Relaxed structures: NiGe on InGaP2(110)

The contact is strained to fit the semiconductor's face, in one or more orientations, and the learned potential PET-MAD chose the terminations. DFT then relaxed each cell, with the semiconductor's middle held.

A periodic cell with two interfaces (Ga30Ge60In35Ni72P65), relaxed in r2SCAN:
262
Lattice="0 5.7136 0 -20.0101 0 0 -7.7719 -2.7365 40.9204" pbc="T T T"
In -18.009 2.857 0
In -14.007 2.857 0
In -10.005 2.857 0
In -6.003 2.857 0
In -2.001 2.857 0
P -16.008 4.406 0
P -12.006 4.406 0
P -8.004 4.406 0
P -4.002 4.406 0
P 0 4.406 0
Ga -20.01 0 2.001
Ga -16.008 0 2.001
Ga -12.006 0 2.001
Ga -8.004 0 2.001
Ga -4.002 0 2.001
P -18.009 1.308 2.001
P -14.007 1.308 2.001
P -10.005 1.308 2.001
P -6.003 1.308 2.001
P -2.001 1.308 2.001
In -18.009 2.857 4.002
In -14.007 2.857 4.002
In -10.005 2.857 4.002
In -6.003 2.857 4.002
In -2.001 2.857 4.002
P -20.01 4.406 4.002
P -16.008 4.406 4.002
P -12.006 4.406 4.002
P -8.004 4.406 4.002
P -4.002 4.406 4.002
Ga -20.01 0 6.003
Ga -16.008 0 6.003
Ga -12.006 0 6.003
Ga -8.004 0 6.003
Ga -4.002 0 6.003
P -18.009 1.308 6.003
P -14.007 1.308 6.003
P -10.005 1.308 6.003
P -6.003 1.308 6.003
P -2.001 1.308 6.003
In -18.036 2.924 7.94
In -1.99 2.922 7.944
In -9.984 2.839 8.027
In -5.962 2.803 8.039
P -7.953 4.339 7.957
P -16.003 4.386 7.996
P -11.998 4.382 8.029
P -4.004 4.413 8
P -20.02 4.459 7.989
In -13.987 2.811 8.07
Ga -16.19 0.038 9.924
Ga -20.064 0.097 9.939
P -9.906 1.165 9.935
P -18.119 1.438 9.937
P -2.004 1.44 9.95
Ga -7.927 -0.167 9.98
Ga -3.929 0.042 9.959
Ga -11.872 -0.161 10.098
P -14.149 1.226 10.089
P -5.964 1.277 10.063
Ni -13.494 -0.064 11.805
P -8.152 4.462 12.143
In -9.209 2.017 12.166
In -14.727 2.475 12.203
P -11.844 4.214 12.199
P -20.051 -0.585 12.257
P -16.424 -0.555 12.26
P -3.684 -0.551 12.284
In -21.894 2.402 12.294
In -18.241 2.396 12.287
In -5.425 2.353 12.319
Ni -21.84 -0.042 13.514
Ni -18.278 -0.029 13.512
Ni -10.135 3.894 13.59
Ni -14.944 0.098 13.733
Ni -11.765 0.111 13.732
Ni -5.219 0.053 13.724
Ni -20.066 3.562 13.68
Ni -16.49 3.613 13.722
Ni -3.638 3.602 13.732
Ni -8.535 0.122 13.775
Ni -6.97 3.73 13.817
Ni -13.308 3.811 13.768
Ge -20.067 1.307 14.469
Ge -16.65 1.39 14.607
Ge -6.886 1.446 14.634
Ge -3.494 1.355 14.574
Ge -13.325 1.558 14.583
Ge -10.193 1.547 14.667
Ge -21.801 4.172 15.289
Ge -18.34 4.189 15.285
Ge -5.227 4.221 15.412
Ge -14.964 4.267 15.449
Ge -11.677 4.33 15.441
Ge -8.579 4.292 15.477
Ni -21.752 0.727 16.193
Ni -18.389 0.749 16.2
Ni -14.964 0.812 16.332
Ni -5.194 0.773 16.31
Ni -20.066 2.882 16.256
Ni -3.481 2.91 16.329
Ni -11.767 0.842 16.401
Ni -8.549 0.827 16.379
Ni -16.687 2.926 16.359
Ni -6.894 2.94 16.431
Ni -10.162 2.94 16.538
Ni -13.305 2.965 16.473
Ge -20.06 -0.526 17.309
Ge -3.451 -0.493 17.337
Ge -16.703 -0.494 17.363
Ge -13.381 -0.493 17.512
Ge -6.855 -0.488 17.452
Ge -10.148 -0.485 17.56
Ge -21.755 2.327 17.92
Ge -18.386 2.326 17.951
Ge -5.154 2.349 18.022
Ge -15.045 2.347 18.064
Ge -11.771 2.322 18.213
Ge -8.485 2.33 18.152
Ni -21.757 0.087 18.963
Ni -18.373 0.092 19.007
Ni -5.132 0.096 19.042
Ni -23.442 3.626 19.03
Ni -20.068 3.625 19.02
Ni -15.087 0.101 19.122
Ni -16.723 3.647 19.105
Ni -11.785 0.087 19.236
Ni -8.461 0.094 19.185
Ni -6.812 3.644 19.168
Ni -13.44 3.651 19.235
Ni -10.114 3.644 19.277
Ge -23.436 1.378 20.032
Ge -20.073 1.372 20.01
Ge -16.752 1.409 20.135
Ge -6.768 1.393 20.183
Ge -13.455 1.401 20.251
Ge -10.117 1.388 20.279
Ge -21.757 4.23 20.662
Ge -18.413 4.25 20.722
Ge -5.091 4.243 20.746
Ge -11.789 4.246 20.949
Ge -8.435 4.25 20.908
Ge -15.111 4.267 20.863
Ni -21.753 0.771 21.673
Ni -18.442 0.787 21.741
Ni -23.417 2.938 21.742
Ni -20.09 2.933 21.717
Ni -5.061 0.789 21.773
Ni -15.119 0.794 21.882
Ni -11.792 0.783 21.944
Ni -8.428 0.788 21.9
Ni -16.791 2.956 21.863
Ni -6.728 2.961 21.896
Ni -13.467 2.954 21.973
Ni -10.11 2.955 21.978
Ge -23.39 -0.542 22.776
Ge -20.112 -0.548 22.76
Ge -16.815 -0.505 22.907
Ge -6.717 -0.499 22.913
Ge -13.462 -0.523 23.038
Ge -10.104 -0.52 23.038
Ge -21.745 2.352 23.37
Ge -18.517 2.358 23.469
Ge -4.994 2.369 23.489
Ge -15.153 2.371 23.608
Ge -8.407 2.377 23.606
Ge -11.782 2.344 23.669
Ni -21.743 0.05 24.452
Ni -18.561 0.086 24.484
Ni -4.966 0.091 24.48
Ni -15.182 0.067 24.624
Ni -8.369 0.066 24.621
Ni -6.648 3.648 24.621
Ni -23.322 3.668 24.561
Ni -20.178 3.672 24.563
Ni -16.899 3.657 24.63
Ni -11.778 0.04 24.721
Ni -13.47 3.607 24.779
Ni -10.087 3.608 24.778
Ge -23.279 1.416 25.491
Ge -20.23 1.427 25.506
Ge -16.912 1.405 25.515
Ge -6.63 1.393 25.512
Ge -13.521 1.336 25.685
Ge -10.032 1.337 25.681
Ge -24.95 -1.374 26.299
Ge -18.586 -1.36 26.319
Ge -15.227 -1.469 26.396
Ge -8.32 -1.473 26.393
Ge -21.76 -1.36 26.355
Ge -11.776 -1.528 26.512
Ni -24.939 0.901 27.077
Ni -18.585 0.911 27.106
Ni -15.405 0.773 27.242
Ni -8.15 0.773 27.232
Ni -23.373 2.908 27.182
Ni -20.154 2.913 27.201
Ni -16.952 2.949 27.234
Ni -6.585 2.947 27.218
Ni -11.775 0.742 27.276
Ni -13.564 2.844 27.447
Ni -9.987 2.845 27.443
In -9.929 -0.402 28.649
In -17.188 -0.465 28.684
In -6.348 -0.455 28.66
In -13.618 -0.399 28.653
P -15.424 2.349 28.679
P -11.775 2.309 28.699
P -8.117 2.352 28.665
In -21.78 -0.042 28.821
P -23.826 1.526 28.844
P -19.73 1.52 28.858
Ga -23.843 2.868 30.836
Ga -19.719 2.866 30.843
P -21.78 -1.581 30.85
P -25.846 -1.474 30.904
P -17.713 -1.48 30.92
P -13.738 -1.348 30.991
P -9.809 -1.347 30.988
Ga -15.685 2.984 30.998
Ga -11.774 3.037 31.001
Ga -7.861 2.986 30.987
In -21.782 0.047 32.828
In -25.771 0.106 32.888
In -17.79 0.109 32.893
P -23.775 1.644 32.904
P -19.788 1.643 32.908
P -15.777 1.651 32.945
P -11.773 1.694 32.945
P -7.769 1.655 32.94
In -13.762 0.169 32.971
In -9.783 0.17 32.969
P -25.781 -1.429 34.917
P -21.779 -1.429 34.917
P -17.777 -1.429 34.917
P -13.775 -1.429 34.917
P -9.773 -1.429 34.917
Ga -23.78 2.977 34.917
Ga -19.778 2.977 34.917
Ga -15.776 2.977 34.917
Ga -11.774 2.977 34.917
Ga -7.772 2.977 34.917
In -25.781 0.12 36.918
In -21.779 0.12 36.918
In -17.777 0.12 36.918
In -13.775 0.12 36.918
In -9.773 0.12 36.918
P -23.78 1.669 36.918
P -19.778 1.669 36.918
P -15.776 1.669 36.918
P -11.774 1.669 36.918
P -7.772 1.669 36.918
P -25.781 -1.429 38.919
P -21.779 -1.429 38.919
P -17.777 -1.429 38.919
P -13.775 -1.429 38.919
P -9.773 -1.429 38.919
Ga -23.78 2.977 38.919
Ga -19.778 2.977 38.919
Ga -15.776 2.977 38.919
Ga -11.774 2.977 38.919
Ga -7.772 2.977 38.919

A periodic cell with two interfaces (Ga35Ge60In35Ni75P71), relaxed in r2SCAN:
276
Lattice="-8.0041 5.7136 0 -4.002 -11.4271 0 -0.4087 -2.8934 43.2036" pbc="T T T"
In -6.003 -8.57 0
P -8.004 -7.021 0
P -4.002 -7.021 0
In -10.005 -2.857 0
In -6.003 -2.857 0
In -2.001 -2.857 0
P -8.004 -1.308 0
P -4.002 -1.308 0
In -6.003 2.857 0
P -8.004 4.406 0
Ga -4.002 -11.427 2.001
P -6.003 -10.119 2.001
Ga -8.004 -5.714 2.001
Ga -4.002 -5.714 2.001
P -10.005 -4.406 2.001
P -6.003 -4.406 2.001
P -2.001 -4.406 2.001
Ga -8.004 0 2.001
Ga -4.002 0 2.001
P -6.003 1.308 2.001
In -6.003 -8.57 4.002
P -8.004 -7.021 4.002
P -4.002 -7.021 4.002
In -10.005 -2.857 4.002
In -6.003 -2.857 4.002
In -2.001 -2.857 4.002
P -8.004 -1.308 4.002
P -4.002 -1.308 4.002
In -6.003 2.857 4.002
P -8.004 4.406 4.002
Ga -4.002 -11.427 6.003
P -6.003 -10.119 6.003
Ga -8.004 -5.714 6.003
Ga -4.002 -5.714 6.003
P -10.005 -4.406 6.003
P -6.003 -4.406 6.003
P -2.001 -4.406 6.003
Ga -8.004 0 6.003
Ga -4.002 0 6.003
P -6.003 1.308 6.003
P -8.016 -1.424 7.903
In -6.01 2.946 7.927
In -5.976 -8.538 7.997
P -3.942 -7.068 7.982
P -7.982 -7.014 7.962
In -2.002 -2.822 7.998
P -4.004 -1.293 8.018
P -8.035 4.456 7.992
In -10 -2.963 8.081
In -5.965 -2.888 8.054
Ga -8.094 -0.096 9.811
P -6.184 1.262 9.76
Ga -3.95 -5.747 9.939
P -1.989 -4.415 9.937
Ga -3.966 -11.462 10.017
Ga -7.892 -5.802 10.005
P -5.927 -4.458 10.026
Ga -4.161 0.066 9.969
P -9.934 -4.532 10.103
P -6.543 -9.646 10.214
Ni -1.755 0.339 11.6
P -7.835 -1.05 11.988
In -6.172 2.307 11.984
P -7.555 -6.902 12.131
P -3.637 -6.618 12.145
P -0.285 -1.221 12.114
Ni -7.446 -9.135 12.214
In -1.765 -3.624 12.326
P -3.819 -0.191 12.44
In -4.788 -8.909 12.471
In -5.695 -3.906 12.527
In -9.79 -3.833 12.57
Ni -5.754 -1.211 12.671
Ni -9.676 -1.043 13.152
Ni -5.58 -6.496 13.28
Ni -7.548 0.596 13.444
Ni -7.733 -2.669 13.518
Ni -2.163 -1.166 13.556
Ni -3.474 -5.001 13.739
Ni -3.906 -11.236 13.755
Ni -9 -7.693 13.759
Ni -7.768 -5.408 13.773
Ni -7.811 3.139 13.757
Ni -5.064 0.915 13.899
Ge -3.789 -2.752 14.487
Ge -6.937 -7.796 14.765
Ge -9.851 -5.728 14.758
Ge -9.375 0.719 14.837
Ge -6.377 -1.05 14.852
Ge -4.587 -9.481 15.094
Ge -9.427 -2.242 15.303
Ge -4.276 -6.321 15.447
Ge -6.882 -3.993 15.413
Ge -3.29 0.554 15.353
Ge -6.136 2.412 15.373
Ge -0.769 -1.299 15.478
Ni -8.817 -7.188 16.413
Ni -2.962 -4.232 16.397
Ni -2.902 -1.55 16.416
Ni -8.295 2.265 16.39
Ni -6.407 -6.207 16.473
Ni -11.415 -5.298 16.514
Ni -8.947 -4.382 16.544
Ni -5.348 -2.447 16.457
Ni -8.118 -0.456 16.493
Ni -5.487 0.34 16.505
Ni -3.472 -8.221 16.635
Ni -6.231 -9.038 16.656
Ge -10.917 -7.371 17.531
Ge -2.261 -6.299 17.485
Ge -4.994 -4.517 17.506
Ge -7.606 -2.532 17.526
Ge -5.596 -11.14 17.564
Ge -8.341 -9.207 17.561
Ge -1.952 -3.024 18.14
Ge -5.273 -7.673 18.212
Ge -8.001 -5.884 18.21
Ge -4.545 -1.114 18.198
Ge -7.267 0.853 18.17
Ge -10.578 -3.999 18.261
Ni -3.889 -11.559 19.242
Ni -6.568 -9.616 19.224
Ni -3.232 -4.888 19.219
Ni -5.888 -2.98 19.206
Ni -8.578 -1.036 19.229
Ni -9.262 -7.749 19.269
Ni -3.14 -7.611 19.255
Ni -5.863 -5.683 19.32
Ni -8.48 -3.821 19.315
Ni -2.452 -0.984 19.32
Ni -5.173 0.94 19.287
Ni -7.849 2.865 19.298
Ge -4.438 -9.467 20.267
Ge -7.121 -7.562 20.279
Ge -9.797 -5.683 20.327
Ge -3.769 -2.826 20.263
Ge -6.455 -0.917 20.254
Ge -9.128 1.002 20.296
Ge -3.439 0.527 20.944
Ge -4.118 -6.138 20.964
Ge -6.787 -4.22 20.99
Ge -9.455 -2.326 20.964
Ge -0.779 -1.373 20.999
Ge -6.117 2.398 20.993
Ni -6.126 -9.033 21.945
Ni -5.487 -2.391 21.946
Ni -3.521 -10.897 22.012
Ni -3.57 -8.196 22.029
Ni -8.802 -7.176 21.984
Ni -6.236 -6.298 22.033
Ni -8.91 -4.385 22.029
Ni -2.844 -4.276 21.983
Ni -2.92 -1.529 22.015
Ni -8.139 -0.514 21.965
Ni -5.539 0.321 22.008
Ni -8.232 2.27 22.03
Ge -10.936 -7.246 23.023
Ge -5.654 -11.082 23.062
Ge -8.21 -9.259 23.058
Ge -2.275 -6.334 23.058
Ge -4.956 -4.432 23.102
Ge -7.569 -2.568 23.105
Ge -5.293 -7.755 23.736
Ge -7.936 -5.863 23.712
Ge -10.567 -3.896 23.744
Ge -1.95 -2.98 23.712
Ge -4.611 -1.19 23.727
Ge -7.224 0.758 23.68
Ni -3.948 -11.449 24.722
Ni -9.208 -7.734 24.656
Ni -8.601 -1.104 24.733
Ni -7.769 2.839 24.686
Ni -3.177 -7.549 24.835
Ni -5.879 -5.693 24.839
Ni -3.243 -4.853 24.751
Ni -2.538 -0.935 24.815
Ni -5.095 0.851 24.779
Ni -6.603 -9.748 24.884
Ni -8.427 -3.853 24.854
Ni -5.877 -2.999 24.874
Ge -9.837 -5.698 25.74
Ge -9.071 1.004 25.686
Ge -4.47 -9.36 25.765
Ge -7.135 -7.666 25.784
Ge -6.537 -0.912 25.795
Ge -3.696 -2.836 25.904
Ge -10.009 -9.012 26.339
Ge -0.754 -1.438 26.326
Ge -4.145 -5.943 26.601
Ge -9.423 -2.353 26.567
Ge -6.727 -4.174 26.781
Ge -3.581 0.317 26.77
Ni -8.046 2.259 27.312
Ni -6.266 -6.348 27.38
Ni -3.56 -8.008 27.459
Ni -9.01 -4.464 27.45
Ni -2.535 -4.417 27.547
Ni -5.408 -2.245 27.47
Ni -8.357 -0.386 27.515
Ni -5.8 0.411 27.513
Ni -3.802 -10.595 27.612
Ni -6.114 -9.23 27.6
Ni -8.761 -7.138 27.555
Ni -2.665 -1.78 27.729
P -2.348 -6.403 28.52
Ni -4.271 -12.744 28.608
P -5.848 -11.272 28.602
P -10.463 -8.28 28.674
P -10.23 -5.908 28.723
P -6.765 -1.194 28.868
Ga -8.376 -9.443 29.019
Ga -4.132 -3.403 29.023
P -6.784 -7.541 29.087
Ga -8.058 -3.168 29.136
Ga -1.29 -3.364 29.296
Ga -4.488 -8.872 29.363
In -6.445 -5.907 31.097
In -2.445 -5.944 31.116
In -6.466 -0.095 31.129
In -6.301 -11.421 31.17
In -10.285 -5.613 31.244
P -4.433 -4.34 31.183
P -8.415 -10.061 31.304
P -8.262 -4.13 31.323
P -8.515 1.413 31.3
P -4.331 -9.854 31.46
P -10.408 -7.325 33.111
P -2.416 -1.635 33.105
Ga -8.404 -8.632 33.207
P -6.416 -7.315 33.212
P -2.374 -7.338 33.224
Ga -4.431 -2.949 33.152
P -6.385 -1.581 33.19
Ga -8.433 2.792 33.202
Ga -8.345 -2.889 33.306
Ga -4.398 -8.557 33.38
In -6.434 -11.506 35.149
P -8.404 -9.916 35.211
In -10.41 -5.794 35.16
In -6.408 -5.745 35.198
In -2.385 -5.734 35.188
P -8.42 -4.226 35.246
P -4.402 -4.2 35.19
In -6.389 -0.037 35.193
P -8.388 1.522 35.213
P -4.418 -9.965 35.26
Ga -8.413 -8.607 37.201
Ga -4.411 -8.607 37.201
P -10.414 -7.299 37.201
P -6.412 -7.299 37.201
P -2.41 -7.299 37.201
Ga -8.413 -2.893 37.201
Ga -4.411 -2.893 37.201
P -6.412 -1.586 37.201
P -2.41 -1.586 37.201
Ga -8.413 2.82 37.201
In -6.412 -11.464 39.202
P -8.413 -9.915 39.202
P -4.411 -9.915 39.202
In -10.414 -5.75 39.202
In -6.412 -5.75 39.202
In -2.41 -5.75 39.202
P -8.413 -4.201 39.202
P -4.411 -4.201 39.202
In -6.412 -0.037 39.202
P -8.413 1.512 39.202
Ga -8.413 -8.607 41.203
Ga -4.411 -8.607 41.203
P -10.414 -7.299 41.203
P -6.412 -7.299 41.203
P -2.41 -7.299 41.203
Ga -8.413 -2.893 41.203
Ga -4.411 -2.893 41.203
P -6.412 -1.586 41.203
P -2.41 -1.586 41.203
Ga -8.413 2.82 41.203

A periodic cell with two interfaces (Ga30Ge60In35Ni73P66), relaxed in r2SCAN:
264
Lattice="4.002 5.7136 0 -12.0061 11.4271 0 -3.2575 3.2361 41.6609" pbc="T T T"
In -2.001 2.857 0
In 2.001 2.857 0
P -4.002 4.406 0
P 0 4.406 0
In -6.003 8.57 0
In -2.001 8.57 0
P -8.004 10.119 0
P -4.002 10.119 0
In -6.003 14.284 0
P -8.004 15.833 0
Ga -4.002 5.714 2.001
Ga 0 5.714 2.001
P -6.003 7.021 2.001
P -2.001 7.021 2.001
P 2.001 7.021 2.001
Ga -8.004 11.427 2.001
Ga -4.002 11.427 2.001
P -10.005 12.735 2.001
P -6.003 12.735 2.001
Ga -8.004 17.141 2.001
In -2.001 2.857 4.002
P -4.002 4.406 4.002
P 0 4.406 4.002
In -6.003 8.57 4.002
In -2.001 8.57 4.002
P -8.004 10.119 4.002
P -4.002 10.119 4.002
In -10.005 14.284 4.002
In -6.003 14.284 4.002
P -8.004 15.833 4.002
Ga -4.002 5.714 6.003
Ga 0 5.714 6.003
P -6.003 7.021 6.003
P -2.001 7.021 6.003
P 2.001 7.021 6.003
Ga -8.004 11.427 6.003
Ga -4.002 11.427 6.003
P -10.005 12.735 6.003
P -6.003 12.735 6.003
Ga -8.004 17.141 6.003
P -8.039 15.732 7.9
In -2.025 2.905 7.986
P -0.004 4.418 8.024
P -4.001 4.46 7.994
In -1.984 8.614 7.98
P -7.975 10.126 7.989
P -4.018 10.122 8.013
In -10.069 14.25 7.989
In -5.965 14.287 8.03
In -6 8.548 8.064
P -10.101 12.516 9.838
Ga -8.163 17.037 9.828
Ga -7.904 11.519 9.911
Ga 0.005 5.735 10.031
Ga -3.961 5.799 9.973
P -1.952 7.076 9.952
P 1.99 7.072 9.966
P -6.018 7.012 10.103
Ga -3.965 11.366 10.057
P -5.942 12.845 10.107
In -10.397 13.988 11.793
P -8.639 15.815 11.775
P -3.836 4.671 12.037
In -1.613 8.488 12.037
P -7.489 10.573 12.075
P -3.77 10.116 12.174
In -1.989 2.157 12.399
P -0.066 5.024 12.394
In -6.929 13.652 12.4
In -5.874 7.377 12.636
Ni -5.678 10.045 13.252
P -9.309 10.534 13.302
Ni -2.046 4.526 13.375
Ni 1.945 5.323 13.456
Ni -0.171 6.891 13.587
Ni -3.715 8.421 13.649
Ni -7.513 15.96 13.65
Ni 0.201 3.201 13.759
Ni -9.956 12.542 13.896
Ni -4.402 5.688 13.982
Ni -3.197 10.992 14.13
Ni -7.482 11.649 14.091
Ge -2.301 6.665 14.413
Ge -12.209 12.352 14.436
Ni -5.476 14.419 14.412
Ge -5.148 12.132 14.533
Ge 0.033 9.094 14.625
Ge -7.161 9.028 14.724
Ge -9.535 14.791 14.776
Ge -1.373 3.844 15.584
Ge 0.955 6.52 15.612
Ge -5.97 6.621 15.628
Ge -4.138 9.447 15.681
Ge -8.772 12.403 15.916
Ge -6.946 15.298 15.905
Ni -3.679 7.201 16.189
Ni -1.487 10.104 16.178
Ni -6.435 12.939 16.333
Ni -11.095 15.733 16.322
Ni -8.409 10.086 16.416
Ni -12.985 13.076 16.47
Ni -1.216 5.888 16.813
Ni -4.019 11.495 16.806
Ni -6.09 8.603 16.919
Ni 0.718 8.595 16.915
Ni -10.702 11.558 17.078
Ni -8.788 14.41 17.122
Ge -1.744 8.12 17.439
Ge -3.642 5.225 17.47
Ge -6.44 10.921 17.521
Ge -4.509 13.756 17.562
Ge -9.147 16.72 17.567
Ge -11.127 13.829 17.685
Ge -2.519 10.625 18.405
Ge 0.065 4.946 18.545
Ge -4.54 7.745 18.488
Ge -9.25 10.621 18.624
Ge -7.247 13.467 18.608
Ge -1.908 2.094 18.65
Ni -6.977 7.167 19.086
Ni -0.318 7.238 19.104
Ni -4.975 10.033 19.104
Ni -2.34 4.367 19.18
Ni -9.65 12.91 19.216
Ni -7.689 15.781 19.177
Ni -2.639 8.668 19.732
Ni -4.646 5.768 19.762
Ni -7.308 11.464 19.838
Ni -5.325 14.322 19.835
Ni -10.007 17.207 19.83
Ni -11.999 14.396 19.884
Ge -2.222 6.384 20.366
Ge -6.893 9.163 20.368
Ge -0.247 9.21 20.387
Ge -4.883 12.028 20.388
Ge -11.593 12.069 20.41
Ge -9.566 14.919 20.433
Ge -1.468 3.853 21.442
Ge -6.098 6.658 21.364
Ge 0.536 6.7 21.387
Ge -4.076 9.533 21.376
Ge -8.771 12.374 21.436
Ge -6.788 15.231 21.418
Ni -3.674 7.255 21.965
Ni -8.336 10.073 21.987
Ni -1.657 10.097 22.007
Ni -6.354 12.929 22.006
Ni -13.061 12.973 22.002
Ni -11.043 15.84 21.977
Ni -6.02 8.658 22.62
Ni -4.015 11.526 22.648
Ni -1.346 5.856 22.665
Ni 0.636 8.674 22.677
Ni -10.71 11.523 22.651
Ni -8.668 14.363 22.68
Ge -3.711 5.258 23.223
Ge -6.434 10.938 23.233
Ge -11.126 13.831 23.209
Ge -9.093 16.658 23.202
Ge -1.759 8.106 23.314
Ge -4.49 13.816 23.269
Ge 0.132 4.936 24.224
Ge -4.585 7.834 24.214
Ge -9.297 10.592 24.236
Ge -2.552 10.616 24.243
Ge -1.906 2.085 24.295
Ge -7.212 13.469 24.303
Ni -9.634 12.915 24.738
Ni -7.065 7.151 24.815
Ni -2.255 4.387 24.926
Ni -5.01 10.147 24.911
Ni -7.709 15.758 24.868
Ni -0.253 7.194 24.96
Ni -11.954 14.343 25.442
Ni -9.912 17.167 25.413
Ni -4.36 5.849 25.454
Ni -2.8 8.664 25.531
Ni -7.328 11.371 25.46
Ni -5.378 14.409 25.619
Ge -0.503 9.289 25.987
Ge -6.935 9.136 26.077
Ge -11.634 12.105 26.068
Ge -9.583 14.856 26.118
Ge -2.181 6.427 26.196
Ge -5.052 12.166 26.205
Ge -5.955 6.502 26.876
Ge -8.822 12.199 26.961
Ge -1.24 3.925 27.085
Ge -4.241 9.634 27.23
Ge -6.855 15.307 27.312
Ge -11.112 17.732 27.326
Ni -3.342 4.684 27.713
Ni -3.617 7.36 27.817
Ni -0.859 7.757 27.818
Ni -8.308 9.873 27.877
Ni -2.013 9.932 27.856
Ni -11.087 15.461 27.876
Ni -12.838 13.233 28.045
Ni -6.079 8.397 28.222
Ni -10.767 11.805 28.223
Ni -5.746 13.399 28.219
Ni -3.719 11.845 28.282
Ni -8.931 14.136 28.301
P 1.198 8.385 28.667
In -6.063 10.955 29.138
In -9.009 16.592 29.19
In -1.526 5.746 29.331
P -7.927 8.133 29.341
P -11.003 13.738 29.28
P -2.464 8.355 29.447
In -5.148 6.14 29.53
P -7.398 13.439 29.754
Ni -0.422 9.199 29.855
In -9.028 11.418 29.931
P -5.442 10.152 31.531
P -1.137 4.58 31.577
Ga -3.315 9.057 31.595
P -1.275 10.381 31.616
Ga -11.158 14.637 31.558
Ga -3.128 3.315 31.748
Ga -7.411 8.786 31.699
P -9.227 16.001 31.666
Ga -7.31 14.619 31.793
P -9.321 10.133 31.996
In -1.23 6.107 33.621
P -3.207 7.706 33.604
In -5.304 11.697 33.571
P -11.284 13.408 33.627
In -5.177 6.138 33.695
P -7.286 7.519 33.69
P 0.768 7.662 33.663
P -7.254 13.304 33.738
In -9.241 17.534 33.655
In -9.302 11.885 33.765
Ga -3.258 3.236 35.658
Ga -7.26 8.95 35.658
Ga -3.258 8.95 35.658
P -9.261 10.257 35.658
P -5.259 10.257 35.658
P -1.257 10.257 35.658
Ga -11.262 14.663 35.658
Ga -7.26 14.663 35.658
P -13.263 15.971 35.658
P -9.261 15.971 35.658
In -5.259 6.093 37.659
In -1.257 6.093 37.659
P -7.26 7.642 37.659
P -3.258 7.642 37.659
In -9.261 11.806 37.659
In -5.259 11.806 37.659
P -11.262 13.355 37.659
P -7.26 13.355 37.659
In -9.261 17.52 37.659
P -11.262 19.069 37.659
Ga -3.258 3.236 39.66
Ga -7.26 8.95 39.66
Ga -3.258 8.95 39.66
P -9.261 10.257 39.66
P -5.259 10.257 39.66
P -1.257 10.257 39.66
Ga -11.262 14.663 39.66
Ga -7.26 14.663 39.66
P -13.263 15.971 39.66
P -9.261 15.971 39.66
